Relaxed structures: F-43m CdS(100) on Fm-3m CsF(100)

2 cells of CdS(100) on 2 of CsF(100), with [001] along [001]; the film is strained by +1.5% and +1.5% in the plane and −2.4% along its normal. The learned potential PET-MAD placed the film on the substrate, for up to three pairs of terminations. DFT then relaxed up to 6 Å on each side of the interface, with the rest of the substrate held and the rest of the film rigid, and the same atoms of each slab alone.

The interface (16 Cd, 14 Cs, 14 F and 16 S atoms), relaxed in r2SCAN+rVV10:
60
Lattice="4.2077 4.2077 0 -4.2077 4.2077 0 0 0 56" pbc="T T F"
Cs -0.002 4.209 7.32
Cs 4.205 4.209 7.32
F 2.099 2.104 7.431
F 2.099 6.312 7.431
F -0.001 0.008 10.264
Cs -2.097 2.112 10.334
Cs 2.111 2.112 10.334
F -0.001 4.216 10.264
Cs 0 0 13.323
F -2.104 2.104 13.323
F 2.104 2.104 13.323
Cs 0 4.208 13.323
F 0 0 16.298
Cs -2.104 2.104 16.298
Cs 2.104 2.104 16.298
F 0 4.208 16.298
Cs 0 0 19.273
F -2.104 2.104 19.273
F 2.104 2.104 19.273
Cs 0 4.208 19.273
Cs 2.103 2.131 22.193
F 0.004 0.026 22.308
Cs -2.1 2.127 22.317
F -0.004 4.234 22.309
F 2.112 2.17 24.962
Cs 0.004 0.051 25.329
Cs 0.002 4.262 25.329
F -2.099 2.155 25.653
Cd -2.1 2.162 27.921
S 0.226 2.166 28.431
S -0.218 6.375 28.431
Cd 0.004 0.063 29.898
Cd 0.004 4.271 29.897
S -2.1 4.262 31.329
S 2.108 4.284 31.329
Cd -2.1 2.169 32.751
Cd 2.108 2.169 32.751
S 0.004 2.169 34.181
S 0.004 6.377 34.181
Cd 0.004 0.065 35.611
Cd 0.004 4.273 35.611
S -2.1 4.273 37.041
S 2.108 4.273 37.041
Cd -2.1 2.169 38.47
Cd 2.108 2.169 38.47
S 0.004 2.169 39.9
S 0.004 6.377 39.9
Cd 0.004 0.065 41.33
Cd 0.004 4.273 41.33
S -2.1 4.273 42.76
S 2.108 4.273 42.76
Cd -2.1 2.169 44.189
Cd 2.108 2.169 44.189
S 0.016 2.175 45.604
S -0.009 6.385 45.605
Cd 0.007 0.071 47.06
Cd -0.001 4.279 47.054
S -2.1 4.063 48.517
S 2.104 4.513 48.505
Cd 2.105 2.186 48.685

The strained slab of F-43m CdS(100) alone (16 Cd and 16 S atoms), relaxed in r2SCAN+rVV10:
32
Lattice="4.2077 4.2077 0 -4.2077 4.2077 0 0 0 33.6" pbc="T T F"
Cd -2.099 2.167 6.582
S 0.23 2.173 6.761
S -0.219 6.382 6.763
Cd 0.004 0.069 8.219
Cd 0.004 4.275 8.215
S -2.101 4.266 9.669
S 2.107 4.291 9.669
Cd -2.101 2.174 11.084
Cd 2.107 2.174 11.084
S 0.003 2.174 12.513
S 0.003 6.382 12.513
Cd 0.003 0.07 13.943
Cd 0.003 4.278 13.943
S -2.101 4.278 15.373
S 2.107 4.278 15.373
Cd -2.101 2.174 16.803
Cd 2.107 2.174 16.803
S 0.003 2.174 18.233
S 0.003 6.382 18.233
Cd 0.003 0.07 19.662
Cd 0.003 4.278 19.662
S -2.101 4.278 21.092
S 2.107 4.278 21.092
Cd -2.101 2.174 22.522
Cd 2.107 2.174 22.522
S 0.015 2.18 23.936
S -0.01 6.39 23.937
Cd 0.006 0.077 25.392
Cd -0.002 4.284 25.387
S -2.101 4.069 26.849
S 2.103 4.519 26.838
Cd 2.104 2.191 27.017

The interface (16 Cd, 14 Cs, 14 F and 16 S atoms), relaxed in r2SCAN+rVV10:
60
Lattice="4.2077 4.2077 0 -4.2077 4.2077 0 0 0 57.6" pbc="T T F"
Cs -0.002 4.209 6.641
Cs 4.205 4.209 6.641
F 2.099 2.104 6.752
F 2.099 6.312 6.752
F -0.001 0.008 9.585
F -0.001 4.216 9.585
Cs -2.097 2.112 9.655
Cs 2.111 2.112 9.655
Cs 0 0 12.644
F -2.104 2.104 12.644
F 2.104 2.104 12.644
Cs 0 4.208 12.644
F 0 0 15.619
Cs -2.104 2.104 15.619
Cs 2.104 2.104 15.619
F 0 4.208 15.619
Cs 0 0 18.594
F -2.104 2.104 18.594
F 2.104 2.104 18.594
Cs 0 4.208 18.594
F -4.177 4.188 21.611
F 0.015 4.188 21.611
Cs -2.081 6.297 21.588
Cs 2.124 6.286 21.582
F -2.051 2.057 24.527
F -2.05 6.311 24.534
Cs -4.153 4.183 24.563
Cs 0.046 4.182 24.562
S -2.048 4.181 27.587
Cd -2.072 2.551 29.322
Cd -2.071 5.807 29.324
S 0.035 2.072 30.693
S 0.037 6.281 30.693
Cd 0.058 4.176 32.135
Cd 0.02 8.385 32.136
S -2.065 4.176 33.56
S 2.142 4.176 33.56
Cd -2.065 2.073 34.99
Cd -2.065 6.28 34.99
S 0.038 2.073 36.42
S 0.038 6.28 36.42
Cd -4.169 4.177 37.85
Cd 0.038 4.176 37.85
S -2.065 4.176 39.279
S 2.142 4.176 39.279
Cd -2.065 2.073 40.709
Cd -2.065 6.28 40.709
S 0.038 2.073 42.139
S 0.038 6.28 42.139
Cd -4.169 4.177 43.569
Cd 0.038 4.176 43.569
S -2.065 4.176 44.999
S 2.142 4.176 44.999
Cd -2.065 2.093 46.415
Cd -2.06 6.257 46.419
S 0.04 2.081 47.851
S 0.043 6.289 47.857
Cd 0.524 4.185 49.211
Cd 3.762 4.191 49.212
S 2.144 4.158 50.956

The strained slab of F-43m CdS(100) alone (16 Cd and 16 S atoms), relaxed in r2SCAN+rVV10:
32
Lattice="4.2077 4.2077 0 -4.2077 4.2077 0 0 0 38.4" pbc="T T F"
S -2.244 4.161 7.529
Cd -2.008 2.545 9.262
Cd -2.008 5.787 9.251
S 0.07 2.072 10.62
S 0.063 6.263 10.62
Cd 0.016 8.371 12.047
Cd 0.057 4.167 12.065
S -2.065 4.168 13.476
S 2.143 4.168 13.476
Cd -2.064 2.064 14.905
Cd -2.065 6.272 14.905
S 0.039 2.064 16.335
S 0.039 6.272 16.335
Cd -4.168 4.168 17.765
Cd 0.039 4.168 17.765
S -2.065 4.168 19.195
S 2.143 4.168 19.195
Cd -2.064 2.064 20.625
Cd -2.065 6.272 20.625
S 0.039 2.064 22.055
S 0.039 6.272 22.055
Cd -4.168 4.168 23.484
Cd 0.039 4.168 23.484
S -2.065 4.168 24.914
S 2.143 4.168 24.914
Cd -2.064 2.084 26.33
Cd -2.059 6.249 26.335
S 0.041 2.073 27.766
S 0.044 6.281 27.772
Cd 0.525 4.176 29.126
Cd 3.763 4.183 29.128
S 2.145 4.15 30.871
